Relaxed point defects in CaGa2O4 (Pnma)

Each is one defect in a periodic cell, named by the atoms that it adds and removes. Nearby atoms may have rearranged, and its site needn't be the most stable one. Unless it was free, the lattice is the bulk crystal's, which may come from another functional.

Cr in place of one Ga atom (Ca16CrGa31O64, charge +2, atomic moments summing to 0.9 μB), loosely relaxed in r2SCAN:
112
Lattice="-9.1143 -5.9678 0 9.1143 -5.9678 0 0 -5.9678 10.5643" pbc="T T T"
O 1.077 -9.688 0.231
O -8.037 -6.726 0.233
O 1.093 -6.624 0.154
O 1.093 -3.822 0.156
O 3.813 -9.698 0.761
O -5.301 -6.718 0.762
O 3.791 -6.72 0.756
O 3.793 -3.728 0.757
Ga -0.744 -9.701 1.103
Ga -0.779 -6.721 1.119
Ga 8.37 -6.713 1.104
Ga -0.779 -3.725 1.118
Ga -3.967 -8.199 1.187
Ga 5.147 -8.217 1.185
Ga -3.979 -5.224 1.185
Ga 5.144 -5.225 1.173
Ca 2.215 -11.191 1.637
O -2.693 -9.693 1.675
Ca -6.895 -8.204 1.654
Ca 2.219 -8.211 1.654
O -2.686 -6.704 1.691
O 6.42 -6.723 1.675
Ca 2.23 -5.223 1.683
O -2.686 -3.743 1.691
O -0.233 -11.191 2.273
O -0.212 -8.193 2.262
O -0.231 -5.223 2.256
O -0.212 -2.253 2.262
O -4.792 -8.208 2.992
O 4.322 -8.208 2.991
O -4.788 -5.224 2.998
O 4.323 -5.224 2.987
O 1.865 -12.686 3.585
Ca -2.354 -11.192 3.631
O 1.865 -9.696 3.584
Ca -2.351 -8.207 3.649
Ca 6.763 -8.209 3.649
O 1.86 -6.715 3.59
O 1.86 -3.731 3.59
Ca -2.35 -5.224 3.665
Ga 0.592 -11.191 4.086
Ga -8.523 -8.205 4.107
Ga 0.592 -8.208 4.107
Ga 0.591 -5.223 4.117
Ga -5.303 -9.701 4.182
Ga 3.812 -9.699 4.178
Ga -5.302 -6.716 4.178
Ga 3.811 -6.716 4.182
O -0.747 -12.685 4.481
O -0.747 -9.698 4.48
O -0.736 -6.721 4.515
O -0.736 -3.726 4.515
O -3.483 -9.7 5.055
O 5.631 -9.696 5.066
O -3.483 -6.72 5.067
O 5.631 -6.716 5.055
O -5.635 -11.192 5.509
O 3.483 -11.191 5.512
O -5.636 -8.21 5.509
O 3.479 -8.205 5.509
O 0.725 -11.191 6.044
O 0.721 -14.143 6.077
O 0.722 -8.24 6.077
O 0.735 -5.224 6.059
Ga -0.624 -12.67 6.407
Ga -3.823 -11.192 6.376
Ga 5.305 -11.191 6.385
Ga -0.624 -9.713 6.407
Ga -3.818 -8.212 6.383
Ga 5.297 -8.204 6.383
Ga 8.519 -9.7 6.461
Ga -0.595 -6.717 6.461
Ca 2.352 -12.691 6.875
Ca -6.773 -9.701 6.91
Ca 2.353 -9.691 6.875
Ca 2.341 -6.715 6.911
O -1.858 -14.16 6.996
O -1.863 -11.191 6.975
O -1.858 -8.224 6.995
O -1.87 -5.224 6.993
O -4.327 -12.684 7.575
O 4.76 -12.677 7.578
O -4.327 -9.7 7.574
O 4.76 -9.707 7.579
O 0.239 -15.657 8.28
O 0.252 -12.579 8.334
O 0.252 -9.803 8.333
O 0.239 -6.727 8.28
O 2.682 -14.154 8.864
Ca -2.23 -12.682 8.913
O -6.422 -11.192 8.87
O 2.554 -11.191 8.925
Ca -2.23 -9.701 8.913
Ca 6.914 -9.698 8.93
O 2.682 -8.23 8.866
Ca -2.201 -6.718 8.929
Ga -5.146 -12.668 9.388
Ga 4.011 -12.74 9.399
Ga -5.147 -9.714 9.387
Ga 4.013 -9.642 9.4
Ga 0.765 -14.203 9.465
Ga -8.362 -11.192 9.463
Cr 0.819 -11.191 9.451
Ga 0.765 -8.18 9.468
O -3.799 -14.166 9.806
O -3.791 -11.192 9.808
O 5.258 -11.192 9.783
O -3.801 -8.217 9.804
O -1.037 -14.134 10.319
O -0.987 -11.192 10.284
O 8.046 -11.192 10.325
O -1.037 -8.249 10.32

Cr in place of one Ga atom (Ca16CrGa31O64, charge -1, atomic moments summing to 3.5 μB), relaxed in r2SCAN:
112
Lattice="-9.1143 -5.9678 0 9.1143 -5.9678 0 0 -5.9678 10.5643" pbc="T T T"
O 1.073 -9.698 0.236
O -8.042 -6.717 0.236
O 1.07 -6.711 0.234
O 1.07 -3.736 0.235
O 3.808 -9.701 0.761
O -5.306 -6.715 0.761
O 3.805 -6.716 0.76
O 3.805 -3.732 0.761
Ga -0.752 -9.7 1.097
Ga -0.754 -6.721 1.104
Ga 8.362 -6.714 1.097
Ga -0.755 -3.726 1.104
Ga -3.969 -8.208 1.177
Ga 5.146 -8.209 1.177
Ga -3.972 -5.224 1.179
Ga 5.144 -5.225 1.179
Ca 2.212 -11.192 1.639
Ca -6.901 -8.205 1.639
Ca 2.214 -8.209 1.638
Ca 2.212 -5.224 1.635
O -2.693 -9.698 1.701
O -2.689 -6.713 1.699
O 6.422 -6.718 1.701
O -2.689 -3.735 1.699
O -0.242 -11.191 2.283
O -0.237 -8.208 2.283
O -0.239 -5.223 2.279
O -0.237 -2.239 2.283
O -4.797 -8.207 2.994
O 4.318 -8.209 2.994
O -4.797 -5.224 2.997
O 4.319 -5.224 2.995
O 1.865 -12.683 3.577
Ca -2.343 -11.192 3.641
O 1.865 -9.7 3.576
Ca -2.344 -8.208 3.643
Ca 6.771 -8.208 3.643
O 1.866 -6.717 3.577
Ca -2.344 -5.224 3.644
O 1.865 -3.731 3.577
Ga 0.591 -11.191 4.099
Ga -8.521 -8.206 4.102
Ga 0.593 -8.208 4.101
Ga 0.595 -5.224 4.1
Ga -5.308 -9.701 4.179
Ga 3.804 -9.7 4.184
Ga -5.31 -6.717 4.184
Ga 3.806 -6.716 4.179
O -0.746 -12.684 4.513
O -0.746 -9.698 4.513
O -0.745 -6.716 4.516
O -0.745 -3.732 4.516
O -3.484 -9.699 5.04
O 5.632 -9.699 5.042
O -3.483 -6.716 5.042
O 5.631 -6.716 5.04
O -5.63 -11.192 5.52
O 3.484 -11.192 5.522
O -5.631 -8.207 5.521
O 3.483 -8.209 5.521
O 0.746 -14.174 6.047
O 0.744 -11.192 6.042
O 0.746 -8.21 6.047
O 0.748 -5.224 6.043
Ga -3.806 -11.191 6.379
Ga 5.307 -11.191 6.381
Ga -3.807 -8.208 6.38
Ga 5.307 -8.207 6.38
Ga -0.592 -12.683 6.457
Ga -0.592 -9.701 6.456
Ga 8.525 -9.701 6.46
Ga -0.59 -6.717 6.46
Ca 2.34 -12.679 6.926
Ca -6.769 -9.699 6.918
Ca 2.34 -9.705 6.927
Ca 2.345 -6.717 6.918
O -1.864 -14.176 6.984
O -1.865 -11.192 6.981
O -1.864 -8.208 6.983
O -1.864 -5.224 6.982
O -4.316 -12.683 7.566
O 4.8 -12.684 7.567
O -4.316 -9.7 7.566
O 4.801 -9.699 7.567
O 0.242 -15.668 8.276
O 0.237 -12.686 8.276
O 0.236 -9.697 8.275
O 0.242 -6.716 8.277
O 2.69 -14.174 8.859
Ca -2.209 -12.683 8.919
O -6.42 -11.191 8.86
O 2.7 -11.192 8.852
Ca -2.209 -9.7 8.919
Ca 6.9 -9.7 8.923
O 2.69 -8.209 8.859
Ca -2.214 -6.716 8.923
Ga -5.144 -12.683 9.382
Ga 3.967 -12.681 9.382
Ga -5.144 -9.698 9.382
Ga 3.967 -9.701 9.382
Ga 0.751 -14.176 9.459
Ga -8.362 -11.192 9.463
Cr 0.742 -11.191 9.485
Ga 0.751 -8.209 9.46
O -3.809 -14.175 9.799
O -3.803 -11.191 9.801
O 5.304 -11.192 9.8
O -3.809 -8.208 9.799
O -1.073 -14.173 10.323
O -1.061 -11.192 10.309
O 8.041 -11.192 10.323
O -1.073 -8.21 10.324

Cu in place of one Ga atom (Ca16CuGa31O64, charge -2), loosely relaxed in r2SCAN:
112
Lattice="-9.1143 -5.9678 0 9.1143 -5.9678 0 0 -5.9678 10.5643" pbc="T T T"
O 1.07 -9.693 0.216
O -8.045 -6.716 0.217
O 1.063 -6.704 0.229
O 1.063 -3.737 0.23
O 3.798 -9.697 0.767
O -5.316 -6.712 0.768
O 3.808 -6.709 0.755
O 3.807 -3.731 0.754
Ga -0.76 -9.707 1.09
Ga -0.758 -6.716 1.096
Ga 8.353 -6.702 1.092
Ga -0.759 -3.726 1.097
Ga -3.97 -8.208 1.173
Ga 5.144 -8.203 1.173
Ga -4.01 -5.221 1.183
Ga 5.161 -5.22 1.205
Ca -6.903 -8.217 1.625
Ca 2.212 -8.191 1.625
Ca 2.208 -5.22 1.643
O -2.705 -9.692 1.677
O -2.704 -6.704 1.682
O 6.408 -6.716 1.677
O -2.704 -3.737 1.684
Ca 2.101 -11.188 1.77
O -0.298 -11.188 2.201
O -0.253 -8.198 2.266
O -0.252 -5.221 2.273
O -0.254 -2.244 2.267
O -4.747 -8.23 2.991
O 4.369 -8.179 2.991
O -4.786 -5.22 3.004
O 4.293 -5.221 2.982
O 1.974 -9.523 3.493
O -7.142 -6.884 3.493
Ca -2.357 -8.2 3.635
Ca 6.756 -8.208 3.636
O 1.865 -6.691 3.582
Ca -2.339 -5.222 3.638
O 1.865 -3.75 3.582
Ca -2.082 -11.19 3.712
Ga 0.583 -8.256 4.099
Ga -8.532 -8.155 4.097
Ga 0.593 -5.221 4.105
Ga -5.299 -9.708 4.172
Ga 3.807 -9.671 4.165
Ga -5.308 -6.737 4.164
Ga 3.816 -6.703 4.173
Cu 1.006 -11.192 4.267
O -0.741 -6.688 4.515
O -0.742 -3.755 4.515
O -0.818 -12.847 4.577
O -0.817 -9.532 4.576
O -3.491 -9.708 5.049
O 5.63 -9.697 5.049
O -3.485 -6.712 5.048
O 5.622 -6.702 5.051
O -5.635 -11.188 5.52
O 3.479 -11.188 5.507
O -5.618 -8.212 5.521
O 3.498 -8.197 5.523
O 0.768 -14.196 6.064
O 0.769 -8.182 6.065
O 0.751 -5.222 6.057
O 0.69 -11.189 6.228
Ga -0.585 -12.674 6.447
Ga -3.809 -11.189 6.367
Ga 5.298 -11.188 6.371
Ga -0.584 -9.705 6.446
Ga 8.532 -9.693 6.449
Ga -3.803 -8.212 6.377
Ga 5.312 -8.197 6.379
Ga -0.582 -6.721 6.449
Ca 2.32 -12.674 6.905
Ca -6.767 -9.7 6.915
Ca 2.32 -9.702 6.906
Ca 2.348 -6.71 6.915
O -1.874 -14.189 7.013
O -1.9 -11.188 6.999
O -1.875 -8.19 7.011
O -1.871 -5.222 6.977
O -4.327 -12.68 7.574
O 4.79 -12.678 7.566
O -4.327 -9.697 7.573
O 4.79 -9.7 7.566
O 0.242 -15.666 8.272
O 0.211 -12.705 8.307
O 0.211 -9.672 8.308
O 0.242 -6.711 8.273
O 2.691 -14.169 8.864
Ca -2.221 -12.681 8.917
O -6.424 -11.188 8.856
O 2.685 -11.189 8.861
Ca -2.221 -9.696 8.918
Ca 6.897 -9.696 8.917
O 2.69 -8.207 8.865
Ca -2.217 -6.714 8.917
Ga -5.158 -12.677 9.392
Ga 3.964 -12.676 9.382
Ga -5.157 -9.698 9.391
Ga 3.963 -9.7 9.381
Ga 0.739 -14.18 9.467
Ga -8.365 -11.189 9.464
Ga 0.734 -11.189 9.453
Ga 0.738 -8.198 9.468
O -3.821 -14.171 9.794
O -3.824 -11.188 9.801
O 5.294 -11.188 9.8
O -3.821 -8.206 9.794
O -1.089 -14.174 10.323
O -1.087 -11.189 10.324
O 8.03 -11.19 10.264
O -1.089 -8.204 10.324

Cu in place of one Ga atom (Ca16CuGa31O64, charge +2), relaxed in r2SCAN:
112
Lattice="-9.1143 -5.9678 0 9.1143 -5.9678 0 0 -5.9678 10.5643" pbc="T T T"
O 1.073 -9.686 0.228
O -8.042 -6.724 0.228
O 1.039 -6.649 0.18
O 1.041 -3.795 0.178
O 3.815 -9.703 0.761
O -5.299 -6.708 0.761
O 3.788 -6.721 0.766
O 3.788 -3.724 0.767
Ga -0.755 -9.703 1.092
Ga -0.781 -6.739 1.124
Ga 8.359 -6.709 1.093
Ga -0.778 -3.705 1.126
Ga -3.97 -8.206 1.177
Ga 5.144 -8.207 1.177
Ga -3.984 -5.222 1.185
Ga 5.133 -5.223 1.178
Ca 2.211 -11.19 1.634
O -2.697 -9.693 1.682
Ca -6.881 -8.188 1.664
Ca 2.233 -8.221 1.664
O -2.685 -6.703 1.683
O 6.417 -6.72 1.682
Ca 2.222 -5.222 1.661
O -2.684 -3.74 1.683
O -0.235 -11.189 2.268
O -0.202 -8.201 2.258
O -0.253 -5.222 2.251
O -0.203 -2.242 2.259
O -4.793 -8.201 2.993
O 4.32 -8.211 2.993
O -4.788 -5.222 2.999
O 4.315 -5.222 2.99
O 1.862 -12.683 3.583
Ca -2.359 -11.19 3.629
O 1.861 -9.695 3.582
O 1.857 -6.714 3.582
O 1.856 -3.728 3.581
Ca -2.361 -8.205 3.65
Ca 6.754 -8.206 3.651
Ca -2.353 -5.222 3.662
Ga 0.59 -11.19 4.081
Ga -8.524 -8.204 4.104
Ga 0.591 -8.205 4.104
Ga 0.587 -5.22 4.105
Ga -5.308 -9.698 4.182
Ga 3.806 -9.7 4.185
Ga -5.308 -6.712 4.184
Ga 3.806 -6.714 4.183
O -0.75 -12.687 4.477
O -0.749 -9.691 4.475
O -0.737 -6.721 4.51
O -0.737 -3.722 4.51
O -3.487 -9.698 5.053
O 5.628 -9.695 5.064
O -3.487 -6.718 5.065
O 5.627 -6.715 5.054
O -5.64 -11.19 5.509
O 3.476 -11.19 5.511
O -5.644 -8.207 5.51
O 3.47 -8.205 5.51
O 0.711 -11.188 6.034
O 0.729 -5.222 6.05
O 0.716 -14.144 6.076
O 0.716 -8.234 6.076
Ga -0.626 -12.665 6.403
Ga -3.828 -11.19 6.372
Ga 5.294 -11.19 6.385
Ga -0.626 -9.714 6.402
Ga -3.828 -8.209 6.379
Ga 5.286 -8.204 6.379
Ga 8.511 -9.701 6.457
Ga -0.604 -6.711 6.457
Ca 2.34 -12.676 6.902
Ca -6.776 -9.699 6.913
Ca 2.34 -9.703 6.902
Ca 2.339 -6.713 6.913
O -1.861 -14.16 6.988
O -1.864 -11.189 6.968
O -1.861 -8.219 6.986
O -1.875 -5.222 6.985
O -4.327 -12.681 7.573
O 4.764 -12.678 7.575
O -4.327 -9.699 7.572
O 4.764 -9.703 7.576
O 0.234 -15.662 8.274
O 0.269 -12.638 8.306
O 0.268 -9.741 8.305
O 0.234 -6.717 8.274
O 2.677 -14.169 8.873
Ca -2.241 -12.699 8.889
O -6.415 -11.19 8.873
O 2.631 -11.19 8.886
Ca -2.24 -9.68 8.888
Ca 6.889 -9.703 8.927
O 2.678 -8.212 8.874
Ca -2.225 -6.709 8.927
Ga -5.152 -12.679 9.386
Ga 3.963 -12.712 9.397
Ga -5.153 -9.698 9.386
Ga 3.965 -9.669 9.398
Ga 0.754 -14.203 9.46
Ga -8.364 -11.19 9.46
Cu 0.733 -11.189 9.493
Ga 0.753 -8.176 9.46
O -3.819 -14.174 9.8
O -3.768 -11.189 9.812
O 5.259 -11.191 9.794
O -3.818 -8.206 9.8
O -1.062 -14.154 10.32
O -1.028 -11.19 10.251
O 8.038 -11.191 10.321
O -1.062 -8.227 10.321

Cu in place of one Ga atom (Ca16CuGa31O64, charge -1, atomic moments summing to 1 μB), relaxed in r2SCAN:
112
Lattice="-9.1143 -5.9678 0 9.1143 -5.9678 0 0 -5.9678 10.5643" pbc="T T T"
O 1.079 -9.694 0.237
O -8.035 -6.713 0.236
O 1.075 -6.707 0.227
O 1.076 -3.733 0.227
O 3.812 -9.695 0.772
O -5.303 -6.711 0.772
O 3.82 -6.706 0.761
O 3.818 -3.732 0.761
Ga -0.742 -9.698 1.105
Ga -0.748 -6.711 1.097
Ga 8.372 -6.709 1.106
Ga -0.748 -3.73 1.097
Ga -3.963 -8.206 1.18
Ga 5.153 -8.202 1.179
Ga -3.985 -5.22 1.184
Ga 5.161 -5.219 1.189
Ca -6.894 -8.21 1.637
Ca 2.223 -8.195 1.634
Ca 2.217 -5.219 1.641
Ca 2.169 -11.186 1.743
O -2.686 -9.696 1.692
O -2.692 -6.708 1.691
O 6.429 -6.711 1.69
O -2.692 -3.733 1.69
O -0.245 -11.187 2.281
O -0.242 -8.197 2.275
O -0.239 -5.221 2.278
O -0.242 -2.244 2.274
O -4.759 -8.223 2.996
O 4.361 -8.183 2.996
O -4.784 -5.221 3.004
O 4.327 -5.22 2.996
O 1.944 -9.573 3.53
O -7.183 -6.824 3.54
Ca -2.348 -8.195 3.643
Ca 6.762 -8.217 3.642
O 1.874 -6.69 3.581
Ca -2.34 -5.223 3.645
O 1.871 -3.746 3.582
Ca -2.278 -11.193 3.675
Cu 0.539 -11.186 4.116
Ga -8.52 -8.177 4.102
Ga 0.605 -8.231 4.098
Ga 0.595 -5.22 4.107
Ga -5.301 -9.702 4.182
Ga 3.8 -9.68 4.171
Ga -5.317 -6.728 4.172
Ga 3.814 -6.707 4.182
O -0.805 -12.788 4.545
O -0.792 -9.603 4.54
O -0.735 -6.701 4.516
O -0.738 -3.747 4.517
O -3.485 -9.701 5.058
O 5.629 -9.7 5.053
O -3.485 -6.711 5.052
O 5.626 -6.708 5.059
O -5.63 -11.187 5.523
O 3.484 -11.189 5.511
O -5.619 -8.213 5.526
O 3.495 -8.196 5.526
O 0.758 -14.188 6.058
O 0.718 -11.191 6.057
O 0.76 -8.193 6.055
O 0.754 -5.223 6.057
Ga -0.591 -12.686 6.447
Ga -3.808 -11.188 6.382
Ga 5.304 -11.189 6.378
Ga -0.588 -9.697 6.448
Ga -3.802 -8.205 6.382
Ga 5.312 -8.203 6.384
Ga 8.535 -9.699 6.457
Ga -0.578 -6.716 6.456
Ca 2.334 -12.678 6.9
Ca -6.764 -9.699 6.923
Ca 2.336 -9.701 6.9
Ca 2.351 -6.711 6.923
O -1.864 -14.185 7.003
O -1.873 -11.189 6.99
O -1.862 -8.197 6.999
O -1.859 -5.223 6.983
O -4.315 -12.68 7.578
O 4.799 -12.679 7.569
O -4.315 -9.696 7.577
O 4.798 -9.698 7.569
O 0.245 -15.667 8.284
O 0.241 -12.683 8.276
O 0.242 -9.695 8.276
O 0.246 -6.71 8.284
O 2.697 -14.171 8.866
Ca -2.211 -12.681 8.923
O -6.416 -11.187 8.865
O 2.696 -11.189 8.858
Ca -2.211 -9.696 8.923
Ca 6.908 -9.699 8.928
O 2.698 -8.205 8.866
Ca -2.205 -6.711 8.927
Ga -5.146 -12.676 9.396
Ga 3.971 -12.677 9.382
Ga -5.145 -9.697 9.395
Ga 3.971 -9.697 9.382
Ga 0.752 -14.174 9.465
Ga -8.352 -11.188 9.481
Ga 0.751 -11.189 9.458
Ga 0.753 -8.204 9.466
O -3.81 -14.171 9.801
O -3.812 -11.187 9.804
O 5.307 -11.187 9.8
O -3.809 -8.203 9.8
O -1.071 -14.171 10.325
O -1.072 -11.189 10.322
O 8.046 -11.189 10.326
O -1.07 -8.206 10.325

Cu in place of one Ga atom (Ca32CuGa63O128, atomic moments summing to 1.9 μB), relaxed in r2SCAN:
224
Lattice="-9.1143 0 10.5643 -9.1143 0 -10.5643 -9.1143 -11.9355 0" pbc="T T T"
O -14.417 -6.714 -9.799
Ga -9.867 -0.751 -9.471
Ga -13.085 -5.223 -9.388
Ca -16.019 -8.206 -8.929
O -11.811 -3.73 -8.868
O -18.481 -11.189 -8.299
O -9.361 -2.237 -8.277
O -13.912 -8.205 -7.566
O -13.912 -5.22 -7.568
O -16.363 -9.672 -6.977
O -16.365 -6.709 -6.978
O -7.248 -0.771 -6.977
Ca -20.559 -11.19 -6.928
Ca -11.46 -5.221 -6.922
Ca -11.463 -2.241 -6.931
Cu -17.675 -11.189 -6.461
Ga -17.63 -8.211 -6.459
Ga -8.515 -2.232 -6.459
Ga -14.426 -9.697 -6.375
Ga -14.421 -6.712 -6.38
Ga -14.421 -3.729 -6.38
O -18.972 -9.708 -6.041
O -9.858 -3.723 -6.048
O -9.858 -0.736 -6.041
O -12.598 -9.697 -5.515
O -12.596 -6.712 -5.516
O -12.596 -3.728 -5.517
O -12.589 -0.746 -5.52
O -14.745 -11.189 -5.042
O -14.745 -8.202 -5.044
O -14.745 -5.219 -5.047
O -14.743 -2.235 -5.049
O -17.494 -11.19 -4.493
O -17.486 -8.208 -4.514
O -17.485 -5.222 -4.517
O -8.371 -5.221 -4.517
O -8.372 -2.236 -4.514
Ga -22.033 -11.19 -4.185
Ga -12.92 -11.19 -4.183
Ga -12.92 -8.205 -4.183
Ga -12.921 -5.22 -4.184
Ga -12.92 -2.235 -4.185
Ga -18.812 -9.702 -4.095
Ga -18.817 -6.716 -4.106
Ga -9.702 -6.714 -4.106
Ga -9.702 -3.728 -4.106
Ga -9.698 -0.743 -4.095
O -20.093 -11.19 -3.578
Ca -15.881 -9.698 -3.646
O -20.089 -8.21 -3.586
O -10.976 -8.206 -3.585
Ca -15.884 -6.713 -3.64
O -10.977 -5.22 -3.586
Ca -15.883 -3.729 -3.642
Ca -6.769 -3.731 -3.641
O -10.975 -2.234 -3.586
Ca -6.767 -0.746 -3.646
O -22.545 -9.699 -2.996
O -13.429 -9.697 -2.994
O -13.429 -6.712 -2.995
O -13.429 -3.727 -2.996
O -13.43 -0.745 -2.996
O -4.315 -0.747 -2.994
O -17.986 -9.7 -2.282
O -17.989 -6.716 -2.286
O -8.874 -6.714 -2.287
O -17.988 -3.731 -2.287
O -8.875 -3.729 -2.285
O -8.871 -0.744 -2.282
O -24.648 -11.19 -1.702
O -15.534 -11.19 -1.695
O -15.534 -8.206 -1.696
O -15.534 -5.221 -1.697
O -6.42 -5.223 -1.697
O -15.535 -2.237 -1.698
O -6.42 -2.238 -1.696
Ca -20.444 -9.699 -1.637
Ca -11.327 -9.698 -1.642
Ca -20.441 -6.716 -1.64
Ca -11.327 -6.713 -1.641
Ca -11.326 -3.728 -1.64
Ca -11.33 -0.744 -1.637
Ca -2.213 -0.746 -1.642
Ga -23.377 -9.7 -1.173
Ga -14.26 -9.698 -1.177
Ga -14.26 -6.713 -1.177
Ga -14.26 -3.728 -1.177
Ga -5.146 -3.73 -1.177
Ga -14.263 -0.744 -1.173
Ga -5.146 -0.746 -1.177
Ga -17.476 -11.19 -1.094
Ga -17.477 -8.206 -1.096
Ga -8.366 -8.207 -1.1
Ga -17.48 -5.223 -1.098
Ga -8.366 -5.222 -1.098
Ga -17.48 -2.238 -1.1
Ga -8.363 -2.239 -1.096
O -22.045 -11.19 -0.761
O -12.927 -11.19 -0.764
O -22.043 -8.208 -0.764
O -12.928 -8.205 -0.766
O -12.928 -5.22 -0.765
O -12.929 -2.236 -0.763
O -3.814 -2.238 -0.766
O -19.303 -11.19 -0.234
O -10.191 -11.19 -0.237
O -19.303 -8.207 -0.234
O -10.191 -8.204 -0.236
O -19.305 -5.223 -0.235
O -10.19 -5.22 -0.234
O -19.306 -2.239 -0.236
O -10.189 -2.236 -0.234
O -17.153 -9.699 0.236
O -8.042 -9.697 0.233
O -17.155 -6.715 0.235
O -8.042 -6.713 0.233
O -17.156 -3.731 0.233
O -8.041 -3.729 0.235
O -17.156 -0.747 0.233
O -8.039 -0.746 0.236
O -23.536 -9.7 0.769
O -14.418 -9.698 0.765
O -14.417 -6.714 0.765
O -14.417 -3.73 0.765
O -5.303 -3.729 0.765
O -14.422 -0.743 0.769
O -5.304 -0.746 0.765
Ga -18.98 -9.698 1.099
Ga -9.867 -9.692 1.093
Ga -18.98 -6.714 1.098
Ga -9.866 -6.712 1.098
Ga -18.98 -3.73 1.098
Ga -9.866 -3.728 1.098
Ga -9.866 -0.744 1.099
Ga -22.212 -11.19 1.183
Ga -13.085 -11.19 1.177
Ga -22.202 -8.209 1.178
Ga -13.087 -8.205 1.174
Ga -13.085 -5.22 1.177
Ga -13.088 -2.235 1.179
Ga -3.973 -2.239 1.174
Ca -16.017 -11.19 1.642
Ca -16.018 -8.207 1.641
Ca -16.018 -5.222 1.641
Ca -6.904 -5.222 1.641
Ca -16.019 -2.238 1.635
Ca -6.904 -2.237 1.641
Ca -25.162 -11.19 1.686
O -20.926 -9.699 1.698
O -11.813 -9.696 1.694
O -20.925 -6.715 1.697
O -11.811 -6.713 1.696
O -11.811 -3.728 1.697
O -11.812 -0.744 1.698
O -2.699 -0.748 1.694
O -18.47 -11.189 2.287
O -18.47 -8.207 2.286
O -9.361 -8.206 2.288
O -18.471 -5.222 2.287
O -9.358 -5.22 2.287
O -9.357 -2.236 2.286
O -23.033 -11.189 3.003
O -13.912 -11.19 2.995
O -13.911 -8.207 2.996
O -13.912 -5.223 2.996
O -13.913 -2.238 2.998
O -4.798 -2.237 2.995
Ca -20.576 -11.189 3.642
O -16.365 -9.699 3.585
Ca -20.575 -8.206 3.642
Ca -11.463 -8.202 3.633
O -16.366 -6.715 3.586
Ca -11.46 -5.221 3.642
O -16.365 -3.734 3.586
O -7.252 -3.728 3.586
Ca -11.461 -2.237 3.642
O -7.251 -0.745 3.586
Ga -17.641 -11.189 4.105
Ga -17.641 -8.206 4.106
Ga -17.641 -5.22 4.106
Ga -8.527 -5.222 4.105
Ga -8.527 -2.237 4.106
Ga -14.418 -9.699 4.183
Ga -14.421 -6.715 4.184
Ga -14.421 -3.731 4.184
Ga -14.426 -0.746 4.19
Ga -5.304 -0.745 4.183
O -18.972 -9.698 4.517
O -18.973 -6.713 4.517
O -9.858 -6.72 4.516
O -9.859 -3.73 4.517
O -9.859 -0.746 4.517
O -12.589 -9.699 5.045
O -12.596 -6.716 5.047
O -12.596 -3.731 5.048
O -12.598 -0.746 5.049
O -14.741 -11.19 5.515
O -14.743 -8.209 5.515
O -14.745 -5.224 5.517
O -14.745 -2.241 5.52
O -17.482 -11.19 6.046
O -17.483 -8.206 6.047
O -8.369 -2.237 6.047
Ga -12.92 -8.208 6.379
Ga -12.921 -5.223 6.38
Ga -12.92 -2.239 6.381
Ga -18.815 -9.698 6.459
Ga -9.702 -3.73 6.458
Ga -9.7 -0.746 6.458
Ca -15.881 -9.699 6.922
Ca -15.882 -6.715 6.922
Ca -6.767 -0.745 6.922
O -20.09 -11.19 6.978
O -10.977 -5.223 6.978
O -10.976 -2.238 6.979
O -13.429 -6.716 7.568
O -13.43 -3.731 7.569
O -17.987 -9.699 8.277
O -8.873 -0.746 8.277
O -15.535 -8.207 8.867
Ca -11.327 -3.731 8.923
Ga -14.259 -6.715 9.387
Ga -17.475 -11.19 9.469
O -12.928 -5.223 9.799
